Relaxed structures from a DFT study of these cases:
- bis(ethylbenzene)molybdenum adsorbed on a full inhibitor layer of acetylacetone (enol) (bound by Hacac → C5H7O2* + ½ H2; 2.7 per nm²) on bare W(110)
- the reaction Mo(PhEt)2 → C16H19Mo* + H* (by C-H scission; Mo(PhEt)2 = bis(ethylbenzene)molybdenum) at a full inhibitor layer of acetylacetone (enol) (bound by Hacac → C5H7O2* + ½ H2; 2.7 per nm²) on bare W(110)
- the reaction [C5H7O2]* + Mo(PhEt)2 → [C5H7O2]Mo(PhEt)* + PhEt (Mo(PhEt)2 = bis(ethylbenzene)molybdenum) at a full inhibitor layer of acetylacetone (enol) (bound by Hacac → C5H7O2* + ½ H2; 2.7 per nm²) on bare W(110)
- bis(ethylbenzene)molybdenum adsorbed on a full inhibitor layer of acetylacetone (enol) (bound by Hacac → C5H7O2* + ½ H2; 2.7 per nm²), less one molecule per cell, on bare W(110)
- the reaction Mo(PhEt)2 → C16H19Mo* + H* (by C-H scission; Mo(PhEt)2 = bis(ethylbenzene)molybdenum) at a full inhibitor layer of acetylacetone (enol) (bound by Hacac → C5H7O2* + ½ H2; 2.7 per nm²), less one molecule per cell, on bare W(110)

They can include metastable forms and reference structures, such as a clean host or a free molecule. Learned potentials proposed many of the starting structures, and made any amorphous part.

A slab (C36H48MoO8W84), relaxed in r2SCAN+rVV10 with the first 42 atoms held:
177
Lattice="12.9382 0 0 -5.9863 11.47 0 0 0 30" pbc="T T F"
W 3.862 0.273 6
W 11.586 0.819 6
W 6.373 1.365 6
W 1.159 1.912 6
W 8.883 2.458 6
W 3.669 3.004 6
W -1.545 3.55 6
W 6.179 4.096 6
W 0.965 4.643 6
W 8.69 5.189 6
W 3.476 5.735 6
W -1.738 6.281 6
W 5.986 6.827 6
W 0.772 7.374 6
W 8.497 7.92 6
W 3.283 8.466 6
W -1.931 9.012 6
W 5.793 9.558 6
W 0.579 10.104 6
W -4.635 10.651 6
W 3.09 11.197 6
W 0 0 8.235
W 7.724 0.546 8.235
W 2.51 1.092 8.235
W 10.235 1.639 8.235
W 5.021 2.185 8.235
W -0.193 2.731 8.235
W 7.531 3.277 8.235
W 2.317 3.823 8.235
W 10.042 4.37 8.235
W 4.828 4.916 8.235
W -0.386 5.462 8.235
W 7.338 6.008 8.235
W 2.124 6.554 8.235
W -3.09 7.101 8.235
W 4.635 7.647 8.235
W -0.579 8.193 8.235
W 7.145 8.739 8.235
W 1.931 9.285 8.235
W -3.283 9.832 8.235
W 4.441 10.378 8.235
W -0.772 10.924 8.235
W 8.669 5.189 10.444
W 0.752 7.374 10.432
W -1.92 8.998 10.449
W 5.781 9.562 10.44
W 3.84 0.279 10.464
W 11.598 0.827 10.452
W 6.368 1.347 10.515
W 1.153 1.894 10.502
W 8.861 2.455 10.466
W 3.655 3.007 10.47
W -1.542 3.531 10.497
W 6.163 4.062 10.492
W 0.944 4.643 10.465
W 3.476 5.714 10.508
W -1.753 6.258 10.465
W 5.981 6.821 10.466
W 8.516 7.924 10.491
W 3.269 8.443 10.456
W 0.599 10.115 10.48
W -4.638 10.632 10.519
W 3.102 11.188 10.452
W 4.439 10.297 12.533
W 2.524 1.031 12.625
W 7.559 3.253 12.634
W -0.386 5.465 12.628
W 7.357 5.966 12.584
W 2.071 6.57 12.637
W -0.572 8.144 12.562
W -0.807 10.892 12.635
W 7.862 0.509 12.715
W 10.208 1.6 12.657
W -0.133 2.777 12.729
W 2.268 3.785 12.717
W 9.982 4.365 12.673
W 4.917 4.948 12.71
W -3.098 7.094 12.681
W 4.67 7.615 12.681
W 7.053 8.697 12.661
W 1.894 9.281 12.669
W -3.163 9.789 12.723
W 4.981 2.103 12.811
W 6.909 11.387 12.825
O 11.996 1.49 14.146
O 4.122 3.726 14.153
O 7.488 1.898 14.253
O -0.608 4.198 14.295
O 4.566 6.376 14.346
O -3.535 8.432 14.32
O 1.495 10.629 14.336
O -3.58 11.177 14.283
C 2.37 5.326 14.609
C 3.185 6.558 14.614
C 8.018 8.442 14.647
C 0.105 10.683 14.641
C 10.698 1.64 14.73
C 6.138 1.878 14.711
C 10.236 3.014 14.738
C -1.982 4.282 14.683
C -4.93 11.105 14.743
C 5.511 0.546 14.776
C 2.844 3.94 14.767
C 7.418 9.763 14.779
H 9.278 3.094 15.245
H 1.436 5.442 15.157
H -0.099 8.614 15.197
H 4.581 0.534 15.341
H 7.917 6.396 15.306
H 6.506 9.73 15.367
H 4.61 11.128 15.507
H -1.779 6.221 15.586
H 3.518 8.439 15.58
C -0.345 9.61 15.596
H 6.178 3.81 15.669
C 7.641 7.397 15.662
H -1.428 9.654 15.731
C 10.325 0.678 15.805
H 0.898 1.516 15.775
C -2.141 5.221 15.847
H 6.563 7.403 15.832
C 3.003 7.493 15.777
H 9.242 0.7 15.928
C 6.054 2.756 15.934
H 1.946 7.707 15.941
C 0.869 0.452 15.989
H 2.946 2.228 16.051
C 2.674 3.283 16.093
H 9.748 5.301 16.132
H 1.629 3.36 16.395
H -0.088 0.225 16.455
H 5.108 2.636 16.454
H 6.862 2.476 16.621
H 8.163 7.574 16.613
H 0.142 9.708 16.574
H 1.663 0.205 16.706
H -1.572 4.852 16.71
H 3.42 7.046 16.69
H 10.79 0.91 16.772
H 3.285 3.783 16.856
H 2.471 9.832 17.118
H 6.837 0.248 17.155
H 5.239 9.724 17.36
H 0.633 6.976 17.779
C 7.434 0.037 18.034
C 2.371 10.432 18.016
H -1.144 8.596 18.118
H 6.184 8.631 18.375
C 5.455 9.444 18.393
H 0.382 4.635 18.609
H 3.735 8.164 18.591
C 0.754 6.765 18.846
H 5.913 10.306 18.882
H -1.054 5.578 19.026
H 1.827 6.641 19.025
C -0.777 8.772 19.123
C 4.171 9.021 19.11
C 7.293 0.831 19.196
H 6.578 1.644 19.213
C 0.018 5.473 19.206
C 3.161 10.132 19.156
H -2.072 10.479 19.467
C 0.245 7.933 19.641
Mo 0.956 10.116 19.781
C -1.309 9.836 19.891
H 4.397 8.697 20.13
C 8.071 0.542 20.342
H 0.157 5.227 20.26
C 3.006 10.935 20.318
C 0.724 8.183 20.954
H 7.955 1.134 21.242
C -0.827 10.07 21.2
H 3.594 10.709 21.2
H 1.521 7.565 21.356
C 0.193 9.244 21.732
H -1.214 10.897 21.784
H 0.583 9.435 22.724

A slab (C36H48MoO8W84), relaxed in r2SCAN+rVV10 with the first 42 atoms held:
177
Lattice="12.9382 0 0 -5.9863 11.47 0 0 0 30" pbc="T T F"
W 3.862 0.273 6
W 11.586 0.819 6
W 6.373 1.365 6
W 1.159 1.912 6
W 8.883 2.458 6
W 3.669 3.004 6
W -1.545 3.55 6
W 6.179 4.096 6
W 0.965 4.643 6
W 8.69 5.189 6
W 3.476 5.735 6
W -1.738 6.281 6
W 5.986 6.827 6
W 0.772 7.374 6
W 8.497 7.92 6
W 3.283 8.466 6
W -1.931 9.012 6
W 5.793 9.558 6
W 0.579 10.104 6
W -4.635 10.651 6
W 3.09 11.197 6
W 0 0 8.235
W 7.724 0.546 8.235
W 2.51 1.092 8.235
W 10.235 1.639 8.235
W 5.021 2.185 8.235
W -0.193 2.731 8.235
W 7.531 3.277 8.235
W 2.317 3.823 8.235
W 10.042 4.37 8.235
W 4.828 4.916 8.235
W -0.386 5.462 8.235
W 7.338 6.008 8.235
W 2.124 6.554 8.235
W -3.09 7.101 8.235
W 4.635 7.647 8.235
W -0.579 8.193 8.235
W 7.145 8.739 8.235
W 1.931 9.285 8.235
W -3.283 9.832 8.235
W 4.441 10.378 8.235
W -0.772 10.924 8.235
W 8.668 5.19 10.443
W 0.753 7.374 10.432
W -1.92 8.998 10.449
W 5.781 9.562 10.44
W 3.841 0.279 10.464
W 11.598 0.827 10.452
W 6.368 1.347 10.516
W 1.153 1.894 10.502
W 8.86 2.455 10.465
W 3.655 3.007 10.47
W -1.541 3.531 10.496
W 6.163 4.062 10.492
W 0.945 4.643 10.465
W 3.476 5.714 10.509
W -1.753 6.258 10.464
W 5.981 6.821 10.466
W 8.516 7.925 10.491
W 3.269 8.443 10.457
W 0.599 10.115 10.481
W -4.638 10.632 10.519
W 3.102 11.187 10.452
W 4.439 10.298 12.533
W 2.524 1.031 12.625
W 7.558 3.254 12.633
W -0.386 5.466 12.628
W 7.357 5.967 12.585
W 2.069 6.57 12.641
W -0.572 8.144 12.562
W -0.807 10.89 12.639
W 7.861 0.509 12.715
W 10.206 1.6 12.655
W -0.133 2.777 12.728
W 2.268 3.784 12.718
W 9.981 4.365 12.671
W 4.915 4.95 12.711
W -3.098 7.094 12.68
W 4.672 7.617 12.678
W 7.053 8.697 12.66
W 1.895 9.28 12.672
W -3.162 9.789 12.724
W 4.98 2.103 12.811
W 6.91 11.387 12.824
O 11.998 1.491 14.145
O 4.12 3.726 14.152
O 7.487 1.899 14.251
O -0.614 4.199 14.295
O 4.556 6.38 14.344
O -3.536 8.43 14.32
O 1.494 10.63 14.337
O -3.581 11.176 14.284
C 2.367 5.322 14.616
C 3.175 6.557 14.619
C 8.018 8.442 14.646
C 0.105 10.686 14.648
C 10.701 1.639 14.728
C 6.137 1.88 14.71
C 10.234 3.011 14.734
C -1.989 4.281 14.679
C -4.93 11.103 14.743
C 5.511 0.548 14.779
C 2.843 3.936 14.769
C 7.418 9.762 14.779
H 9.276 3.086 15.241
H 1.432 5.434 15.162
H -0.08 8.621 15.217
H 4.581 0.537 15.344
H 7.909 6.392 15.295
H 6.506 9.729 15.366
H 4.616 11.126 15.503
H -1.788 6.217 15.586
H 3.476 8.453 15.569
C -0.34 9.615 15.61
H 6.165 3.816 15.662
C 7.637 7.394 15.656
H -1.423 9.648 15.738
C 10.327 0.675 15.799
H 0.899 1.515 15.775
C -2.16 5.22 15.841
H 6.56 7.403 15.827
C 2.997 7.492 15.783
H 9.244 0.694 15.918
C 6.055 2.762 15.931
C 0.867 0.451 15.989
H 2.95 2.221 16.047
H 1.939 7.671 15.978
C 2.678 3.275 16.093
H 9.725 5.305 16.108
H 1.634 3.351 16.4
H -0.091 0.226 16.452
H 5.116 2.633 16.461
H 6.874 2.493 16.609
H 8.161 7.563 16.608
H 0.141 9.725 16.592
H 1.658 0.202 16.707
H -1.611 4.846 16.714
H 3.456 7.063 16.686
H 10.786 0.907 16.769
H 3.291 3.773 16.854
H 6.888 0.251 17.117
H 2.487 9.804 17.155
H 5.251 9.641 17.279
H 0.121 7.38 17.663
C 7.519 0.094 17.985
C 2.435 10.471 18.009
H 6.228 8.623 18.339
C 5.512 9.446 18.321
H 0.022 4.981 18.414
H -1.369 9.145 18.421
H 1.538 6.936 18.601
C 0.458 7.095 18.664
H 3.782 8.222 18.701
H 6.005 10.339 18.713
C 7.437 0.971 19.09
H 6.731 1.793 19.078
C -0.225 5.797 19.096
H -1.311 5.913 19.109
C 4.258 9.109 19.128
C 3.271 10.243 19.133
C -0.832 9.182 19.362
C 0.176 8.217 19.625
Mo 1.096 10.306 19.839
H 0.092 5.508 20.1
H -1.89 10.939 20.081
C 8.252 0.748 20.225
H 4.527 8.861 20.159
C 3.175 11.128 20.239
C -1.129 10.201 20.305
C 0.885 8.293 20.854
H 8.178 1.402 21.086
H 1.671 7.575 21.058
H 3.791 10.95 21.115
C -0.427 10.253 21.534
C 0.584 9.301 21.807
H -0.642 11.037 22.251
H 1.142 9.352 22.735

A slab (C20H28O8W84), relaxed in r2SCAN+rVV10 with the first 42 atoms held:
140
Lattice="12.9382 0 0 -5.9863 11.47 0 0 0 25" pbc="T T F"
W 3.862 0.273 6
W 11.586 0.819 6
W 6.373 1.365 6
W 1.159 1.912 6
W 8.883 2.458 6
W 3.669 3.004 6
W -1.545 3.55 6
W 6.179 4.096 6
W 0.965 4.643 6
W 8.69 5.189 6
W 3.476 5.735 6
W -1.738 6.281 6
W 5.986 6.827 6
W 0.772 7.374 6
W 8.497 7.92 6
W 3.283 8.466 6
W -1.931 9.012 6
W 5.793 9.558 6
W 0.579 10.104 6
W -4.635 10.651 6
W 3.09 11.197 6
W 0 0 8.235
W 7.724 0.546 8.235
W 2.51 1.092 8.235
W 10.235 1.639 8.235
W 5.021 2.185 8.235
W -0.193 2.731 8.235
W 7.531 3.277 8.235
W 2.317 3.823 8.235
W 10.042 4.37 8.235
W 4.828 4.916 8.235
W -0.386 5.462 8.235
W 7.338 6.008 8.235
W 2.124 6.554 8.235
W -3.09 7.101 8.235
W 4.635 7.647 8.235
W -0.579 8.193 8.235
W 7.145 8.739 8.235
W 1.931 9.285 8.235
W -3.283 9.832 8.235
W 4.441 10.378 8.235
W -0.772 10.924 8.235
W 8.676 5.2 10.433
W 0.759 7.361 10.434
W 5.772 9.571 10.444
W 3.85 0.252 10.482
W 11.584 0.832 10.466
W 6.363 1.338 10.502
W 1.152 1.873 10.502
W 8.867 2.466 10.45
W 3.665 2.994 10.504
W -1.545 3.527 10.505
W 6.177 4.078 10.471
W 0.949 4.634 10.46
W 3.47 5.713 10.514
W -1.751 6.254 10.462
W 5.978 6.829 10.461
W 8.516 7.931 10.488
W 3.265 8.437 10.461
W -1.922 9.001 10.456
W 0.597 10.1 10.472
W -4.64 10.633 10.539
W 3.092 11.194 10.458
W 4.417 10.317 12.544
W 7.541 3.329 12.58
W -0.369 5.456 12.624
W 7.357 5.989 12.582
W -0.576 8.109 12.555
W 7.774 0.592 12.685
W 2.563 1.025 12.672
W 10.14 1.616 12.697
W 4.927 2.116 12.699
W -0.131 2.756 12.735
W 2.253 3.75 12.704
W 9.972 4.377 12.684
W 4.953 4.952 12.715
W 2.068 6.523 12.698
W -3.11 7.094 12.678
W 4.664 7.631 12.67
W 7.032 8.694 12.661
W 1.88 9.269 12.655
W -3.15 9.783 12.743
W -0.788 10.854 12.723
W 6.881 11.388 12.836
O 6.791 1.984 14.069
O 1.133 10.651 14.074
O 11.986 1.501 14.17
O 4.459 3.644 14.219
O -0.62 4.198 14.285
O 4.527 6.372 14.313
O -3.54 8.416 14.328
O -3.637 11.158 14.28
C 2.498 5.088 14.641
C 3.136 6.425 14.639
C 10.685 1.647 14.746
C 10.219 3.027 14.719
C 3.122 3.751 14.719
C -1.99 4.298 14.683
C 8.015 8.419 14.651
C 7.397 9.723 14.804
C -4.979 11.074 14.759
C -0.156 10.84 14.853
H -0.292 8.683 15.054
H 9.272 3.121 15.241
H 1.566 5.075 15.205
H 7.92 6.357 15.266
C 6.449 1.755 15.39
H 6.483 9.671 15.387
H -1.76 6.216 15.616
C 7.635 7.349 15.641
H 4.621 11.165 15.604
C 5.972 0.547 15.728
H 3.278 8.302 15.664
C -0.441 9.592 15.654
H 0.846 1.482 15.807
H 3.217 1.923 15.844
H 6.272 3.823 15.846
C 2.902 7.291 15.847
H 6.557 7.346 15.805
C 10.341 0.724 15.868
C -2.132 5.218 15.863
C 0.836 0.415 16.013
H 9.261 0.746 16.026
C 2.975 2.978 15.991
H -1.485 9.599 15.974
H 1.833 7.359 16.057
H 9.759 5.306 16.152
C 6.661 2.909 16.301
H 1.96 3.063 16.374
H 12.833 0.17 16.498
H 7.725 3.066 16.508
H 0.21 9.518 16.536
H 8.151 7.51 16.597
H 1.649 0.177 16.708
H 3.657 3.392 16.744
H -1.565 4.83 16.72
H 3.41 6.877 16.728
H 5.687 0.417 16.769
H 10.837 0.998 16.808
H 6.16 2.731 17.252

A slab (C36H48MoO8W84), relaxed in r2SCAN+rVV10 with the first 42 atoms held:
177
Lattice="12.9382 0 0 -5.9863 11.47 0 0 0 30" pbc="T T F"
W 3.862 0.273 6
W 11.586 0.819 6
W 6.373 1.365 6
W 1.159 1.912 6
W 8.883 2.458 6
W 3.669 3.004 6
W -1.545 3.55 6
W 6.179 4.096 6
W 0.965 4.643 6
W 8.69 5.189 6
W 3.476 5.735 6
W -1.738 6.281 6
W 5.986 6.827 6
W 0.772 7.374 6
W 8.497 7.92 6
W 3.283 8.466 6
W -1.931 9.012 6
W 5.793 9.558 6
W 0.579 10.104 6
W -4.635 10.651 6
W 3.09 11.197 6
W 0 0 8.235
W 7.724 0.546 8.235
W 2.51 1.092 8.235
W 10.235 1.639 8.235
W 5.021 2.185 8.235
W -0.193 2.731 8.235
W 7.531 3.277 8.235
W 2.317 3.823 8.235
W 10.042 4.37 8.235
W 4.828 4.916 8.235
W -0.386 5.462 8.235
W 7.338 6.008 8.235
W 2.124 6.554 8.235
W -3.09 7.101 8.235
W 4.635 7.647 8.235
W -0.579 8.193 8.235
W 7.145 8.739 8.235
W 1.931 9.285 8.235
W -3.283 9.832 8.235
W 4.441 10.378 8.235
W -0.772 10.924 8.235
W 8.66 5.193 10.426
W -1.758 6.266 10.435
W 0.75 7.361 10.431
W -1.921 9.005 10.447
W 3.848 0.278 10.477
W 11.579 0.807 10.497
W 6.376 1.346 10.496
W 1.15 1.881 10.495
W 8.87 2.459 10.465
W 3.658 3.006 10.467
W -1.541 3.524 10.493
W 6.164 4.068 10.469
W 0.944 4.644 10.461
W 3.469 5.715 10.51
W 5.982 6.824 10.457
W 8.513 7.932 10.484
W 3.281 8.463 10.476
W 5.782 9.57 10.452
W 0.602 10.112 10.457
W -4.636 10.633 10.535
W 3.11 11.2 10.481
W -0.591 8.093 12.537
W 2.526 1.012 12.646
W 7.536 3.26 12.639
W 10.004 4.407 12.589
W 7.349 5.969 12.57
W 1.829 9.253 12.633
W 7.823 0.6 12.671
W -0.115 2.756 12.698
W 2.272 3.743 12.675
W 4.922 4.938 12.713
W -0.42 5.44 12.662
W 2.054 6.542 12.665
W -3.112 7.098 12.656
W 4.701 7.593 12.661
W 7.077 8.691 12.658
W -3.12 9.776 12.73
W -0.769 10.88 12.675
W 10.219 1.61 12.756
W 5.004 2.133 12.767
W 4.415 10.313 12.774
W 6.915 11.387 12.837
H 3.501 8.91 13.572
O 1.098 10.698 14.049
O 4.163 3.682 14.145
O 12.012 1.602 14.186
O 7.571 1.929 14.317
O -0.384 4.224 14.347
O 4.536 6.326 14.316
O -3.437 8.399 14.331
O -3.509 11.178 14.293
C 10.303 3.3 14.512
C -1.748 4.486 14.575
C 2.359 5.204 14.557
C 3.146 6.447 14.62
C 6.223 2.01 14.719
C 2.864 3.834 14.723
C 8.125 8.423 14.654
C -0.157 10.855 14.718
C -4.873 11.088 14.726
C 5.428 0.785 14.775
C 10.76 1.925 14.838
C 7.514 9.721 14.762
H 9.38 3.464 15.068
H 1.426 5.295 15.108
C 4.434 10.307 15.055
H 7.982 6.368 15.299
H 4.841 9.315 15.277
H 5.211 11.01 15.339
H 4.513 0.892 15.351
H 6.615 9.679 15.36
H -0.16 8.878 15.485
H 6.378 3.977 15.593
H -1.403 6.372 15.56
H 8.727 0.02 15.664
C -1.918 5.423 15.743
C 7.716 7.372 15.654
H 2.443 9.782 15.705
H 6.635 7.389 15.804
C -0.406 9.892 15.822
H 0.871 1.446 15.853
C 6.144 2.951 15.893
H 9.967 5.639 15.916
C 2.985 7.202 15.904
H 3.541 8.132 15.89
C 3.202 10.534 15.925
C 0.929 0.374 16.015
H 2.968 2.143 16.049
C 2.685 3.195 16.057
H 1.936 7.426 16.104
H -1.466 9.905 16.086
C 10.753 1.721 16.326
H 1.635 3.266 16.34
H 5.168 2.943 16.366
H 0.019 0.058 16.521
H 6.889 2.626 16.63
H -1.499 4.966 16.649
H 8.219 7.54 16.617
H 1.772 0.153 16.682
H 11.043 0.737 16.668
H 9.754 1.931 16.709
H 3.383 6.597 16.728
H 0.193 10.121 16.713
H 11.442 2.448 16.778
H 3.272 3.72 16.821
C 3.451 10.572 17.425
H 5.203 9.297 17.453
H -0.097 7.81 17.59
H 7.716 0.358 17.787
C 4.569 9.954 18.037
C 2.608 11.374 18.237
H 1.942 6.672 18.299
H -2.238 6.965 18.526
C -0.369 8.067 18.616
H -0.851 9.047 18.583
H -0.886 6.036 19.186
C -1.35 7.025 19.158
C 1.971 7.298 19.181
C 4.925 10.255 19.38
C 0.872 8.141 19.457
Mo 2.829 9.43 19.465
C 8.937 0.217 19.577
H 3.94 6.611 19.802
H 5.806 9.805 19.821
C 3.1 7.252 20.039
C 4.135 11.153 20.136
H 8.303 0.869 20.166
H -1.664 7.274 20.173
C 0.923 8.973 20.609
H 0.098 9.644 20.822
C 3.11 8.035 21.22
H 4.403 11.38 21.162
C 2.027 8.9 21.5
H 3.968 8.013 21.881
H 2.055 9.532 22.379

A slab (C36H48MoO8W84), relaxed in r2SCAN+rVV10 with the first 42 atoms held:
177
Lattice="12.9382 0 0 -5.9863 11.47 0 0 0 30" pbc="T T F"
W 3.862 0.273 6
W 11.586 0.819 6
W 6.373 1.365 6
W 1.159 1.912 6
W 8.883 2.458 6
W 3.669 3.004 6
W -1.545 3.55 6
W 6.179 4.096 6
W 0.965 4.643 6
W 8.69 5.189 6
W 3.476 5.735 6
W -1.738 6.281 6
W 5.986 6.827 6
W 0.772 7.374 6
W 8.497 7.92 6
W 3.283 8.466 6
W -1.931 9.012 6
W 5.793 9.558 6
W 0.579 10.104 6
W -4.635 10.651 6
W 3.09 11.197 6
W 0 0 8.235
W 7.724 0.546 8.235
W 2.51 1.092 8.235
W 10.235 1.639 8.235
W 5.021 2.185 8.235
W -0.193 2.731 8.235
W 7.531 3.277 8.235
W 2.317 3.823 8.235
W 10.042 4.37 8.235
W 4.828 4.916 8.235
W -0.386 5.462 8.235
W 7.338 6.008 8.235
W 2.124 6.554 8.235
W -3.09 7.101 8.235
W 4.635 7.647 8.235
W -0.579 8.193 8.235
W 7.145 8.739 8.235
W 1.931 9.285 8.235
W -3.283 9.832 8.235
W 4.441 10.378 8.235
W -0.772 10.924 8.235
W 8.659 5.193 10.425
W -1.758 6.266 10.435
W 0.751 7.36 10.43
W -1.921 9.004 10.446
W 3.848 0.278 10.476
W 11.578 0.808 10.498
W 6.375 1.346 10.497
W 1.15 1.88 10.494
W 8.869 2.458 10.465
W 3.658 3.006 10.467
W -1.542 3.523 10.492
W 6.163 4.068 10.473
W 0.944 4.643 10.46
W 3.47 5.714 10.51
W 5.982 6.823 10.456
W 8.513 7.931 10.484
W 3.282 8.462 10.476
W 5.782 9.571 10.451
W 0.603 10.112 10.457
W -4.637 10.633 10.535
W 3.111 11.199 10.482
W -0.59 8.096 12.537
W 2.527 1.012 12.646
W 7.535 3.261 12.637
W 10 4.406 12.587
W 7.347 5.97 12.573
W 1.834 9.248 12.632
W 7.825 0.598 12.674
W -0.115 2.758 12.695
W 2.271 3.741 12.676
W 4.92 4.943 12.721
W -0.419 5.442 12.657
W 2.049 6.539 12.665
W -3.112 7.097 12.656
W 4.701 7.599 12.655
W 7.075 8.69 12.658
W -3.122 9.774 12.729
W -0.773 10.878 12.67
W 10.217 1.612 12.759
W 4.999 2.13 12.774
W 4.414 10.318 12.777
W 6.914 11.387 12.839
H 3.508 8.907 13.576
O 4.16 3.686 14.15
O 1.117 10.689 14.053
O 12.016 1.604 14.181
O 7.552 1.925 14.312
O -0.396 4.23 14.342
O 4.497 6.342 14.311
O -3.439 8.398 14.33
O -3.514 11.174 14.291
C 10.298 3.297 14.511
C -1.761 4.489 14.573
C 2.342 5.193 14.568
C 3.106 6.448 14.625
C 6.204 1.989 14.722
C 2.859 3.829 14.726
C 8.124 8.418 14.656
C -0.146 10.828 14.708
C -4.877 11.082 14.729
C 5.426 0.753 14.78
C 10.768 1.927 14.841
C 7.51 9.714 14.763
H 9.375 3.454 15.069
H 1.405 5.272 15.112
C 4.43 10.336 15.061
H 7.983 6.363 15.304
H 4.821 9.338 15.286
H 5.223 11.024 15.339
H 4.508 0.848 15.354
H -0.175 8.832 15.437
H 6.611 9.67 15.361
H 6.355 3.948 15.614
H -1.425 6.376 15.557
H 8.751 0.083 15.712
C -1.932 5.424 15.742
C 7.719 7.368 15.657
H 2.438 9.849 15.731
H 6.638 7.385 15.81
H 3.429 8.179 15.845
C -0.386 9.846 15.8
H 0.858 1.432 15.869
C 6.125 2.919 15.905
H 9.952 5.632 15.919
C 2.931 7.218 15.896
C 0.932 0.361 16.024
H 2.964 2.127 16.036
C 3.211 10.585 15.952
C 2.679 3.178 16.053
H 1.874 7.386 16.111
H -1.433 9.882 16.104
C 10.795 1.739 16.331
H 1.629 3.245 16.336
H 5.152 2.902 16.382
H 0.034 0.028 16.541
H 6.874 2.591 16.638
H -1.506 4.97 16.647
H 8.224 7.538 16.619
H 1.788 0.147 16.676
H 11.066 0.751 16.679
H 9.814 1.986 16.737
H 3.378 6.658 16.729
H 0.26 10.049 16.663
H 11.517 2.452 16.753
H 3.265 3.698 16.822
H 4.961 8.98 17.424
C 3.491 10.57 17.448
H 8.038 0.661 17.867
H 0.243 8.185 17.88
C 4.462 9.723 18.034
C 8.807 0.027 18.294
H -0.676 10.658 18.439
H 2.064 6.6 18.483
H -2.183 8.679 18.723
C 0.747 8.285 18.834
C 1.776 7.374 19.181
H -2.982 10.164 19.245
Mo 2.597 9.511 19.392
C 4.832 9.86 19.399
C -0.816 10.214 19.426
C -2.158 9.482 19.463
C 9.193 0.202 19.648
C 0.337 9.301 19.746
H 5.591 9.213 19.821
H -0.82 11.04 20.143
C 4.229 10.863 20.197
H 8.7 0.946 20.263
C 2.443 7.488 20.42
H -2.334 9.034 20.444
H 3.251 6.811 20.668
C 0.998 9.388 20.996
H 4.511 10.974 21.237
C 2.064 8.512 21.328
H 0.709 10.168 21.692
H 2.573 8.616 22.278

A slab (C20H28O8W84), relaxed in r2SCAN+rVV10 with the first 42 atoms held:
140
Lattice="12.9382 0 0 -5.9863 11.47 0 0 0 25" pbc="T T F"
W 3.862 0.273 6
W 11.586 0.819 6
W 6.373 1.365 6
W 1.159 1.912 6
W 8.883 2.458 6
W 3.669 3.004 6
W -1.545 3.55 6
W 6.179 4.096 6
W 0.965 4.643 6
W 8.69 5.189 6
W 3.476 5.735 6
W -1.738 6.281 6
W 5.986 6.827 6
W 0.772 7.374 6
W 8.497 7.92 6
W 3.283 8.466 6
W -1.931 9.012 6
W 5.793 9.558 6
W 0.579 10.104 6
W -4.635 10.651 6
W 3.09 11.197 6
W 0 0 8.235
W 7.724 0.546 8.235
W 2.51 1.092 8.235
W 10.235 1.639 8.235
W 5.021 2.185 8.235
W -0.193 2.731 8.235
W 7.531 3.277 8.235
W 2.317 3.823 8.235
W 10.042 4.37 8.235
W 4.828 4.916 8.235
W -0.386 5.462 8.235
W 7.338 6.008 8.235
W 2.124 6.554 8.235
W -3.09 7.101 8.235
W 4.635 7.647 8.235
W -0.579 8.193 8.235
W 7.145 8.739 8.235
W 1.931 9.285 8.235
W -3.283 9.832 8.235
W 4.441 10.378 8.235
W -0.772 10.924 8.235
W 8.669 5.19 10.445
W 0.752 7.373 10.432
W -1.921 8.997 10.449
W 5.781 9.562 10.439
W 3.841 0.277 10.465
W 11.599 0.826 10.45
W 6.368 1.347 10.516
W 1.153 1.893 10.501
W 8.861 2.457 10.466
W 3.655 3.008 10.469
W -1.541 3.53 10.497
W 6.163 4.063 10.491
W 0.945 4.642 10.465
W 3.475 5.715 10.51
W -1.753 6.258 10.464
W 5.98 6.82 10.466
W 8.516 7.924 10.491
W 3.267 8.443 10.458
W 0.598 10.115 10.482
W -4.638 10.631 10.52
W 3.102 11.188 10.451
W 4.437 10.298 12.531
W 2.519 1.034 12.621
W 7.558 3.256 12.636
W -0.387 5.465 12.628
W 7.356 5.965 12.589
W 2.064 6.569 12.643
W -0.573 8.144 12.562
W -0.811 10.887 12.648
W 7.864 0.513 12.706
W 10.212 1.596 12.656
W -0.133 2.774 12.73
W 2.268 3.785 12.715
W 9.982 4.363 12.673
W 4.915 4.952 12.715
W -3.096 7.092 12.679
W 4.669 7.619 12.678
W 7.05 8.694 12.657
W 1.892 9.278 12.673
W -3.158 9.788 12.73
W 4.981 2.105 12.806
W 6.904 11.384 12.828
O 11.989 1.488 14.144
O 4.123 3.727 14.156
O 7.51 1.904 14.251
O -0.614 4.194 14.292
O 4.54 6.386 14.342
O -3.542 8.427 14.315
O 1.49 10.649 14.316
O -3.605 11.174 14.273
C 2.362 5.315 14.618
C 3.159 6.556 14.628
C 8.014 8.431 14.647
C 5.508 0.577 14.739
C 10.689 1.634 14.731
C 6.157 1.9 14.693
C 10.232 3.01 14.739
C -1.986 4.276 14.687
C 0.107 10.706 14.652
C 2.844 3.932 14.767
C 7.41 9.746 14.789
C -4.948 11.09 14.75
H 9.274 3.092 15.244
H 1.424 5.42 15.161
H 4.59 0.572 15.323
H 7.911 6.375 15.275
H -0.028 8.686 15.369
H 6.496 9.707 15.374
H 4.633 11.127 15.528
H -1.78 6.216 15.583
C 7.637 7.371 15.646
H 3.411 8.462 15.589
H 6.299 3.795 15.706
C -0.287 9.7 15.697
C 10.329 0.674 15.814
H 0.875 1.503 15.779
C -2.146 5.22 15.846
H 6.56 7.375 15.817
C 2.972 7.483 15.799
H 9.245 0.678 15.936
C 6.077 2.748 15.935
H -1.364 9.731 15.868
C 0.858 0.439 15.996
H 2.94 2.206 16.031
H 1.911 7.625 16.008
C 2.669 3.26 16.084
H 9.741 5.304 16.124
H 5.098 2.696 16.398
H 1.624 3.335 16.387
H -0.09 0.204 16.473
H 8.159 7.532 16.598
H 0.236 9.9 16.642
H 1.661 0.202 16.704
H 6.817 2.38 16.656
H -1.586 4.854 16.717
H 3.453 7.064 16.692
H 10.794 0.926 16.774
H 3.277 3.75 16.854
